Relaxed crystal structures

TiV2O6 (Cm), relaxed in HSE06:
{"group": "Cm", "cell": {"a": 9.194, "b": 3.811, "c": 5.871, "beta": 108.52}, "sites": [["Ti", "2a", 0, 0, 0], ["V", "2a", 0.0762, 0, 0.5771], ["V", "2a", 0.7252, 0, 0.3408], ["O", "2a", 0.1736, 0, 0.8693], ["O", "2a", 0.188, 0, 0.3449], ["O", "2a", 0.5497, 0, 0.0621], ["O", "2a", 0.5904, 0, 0.5252], ["O", "2a", 0.8869, 0, 0.2382], ["O", "2a", 0.8938, 0, 0.6868]]}

MnAs2O6 (P-31m), relaxed in HSE06:
{"group": "P-31m", "cell": {"a": 4.794, "c": 4.725}, "sites": [["Mn", "1a", 0, 0, 0], ["As", "2d", "1/3", "2/3", 0.5], ["O", "6k", 0.3693, 0, 0.2864]]}

CoTa2O6 (P42/mnm), relaxed in HSE06:
{"group": "P4_2/mnm", "cell": {"a": 4.748, "c": 9.144}, "sites": [["Co", "2a", 0, 0, 0], ["Ta", "4e", 0, 0, 0.3309], ["O", "4f", 0.3123, 0.3123, 0], ["O", "8j", 0.2952, 0.2952, 0.3227]]}
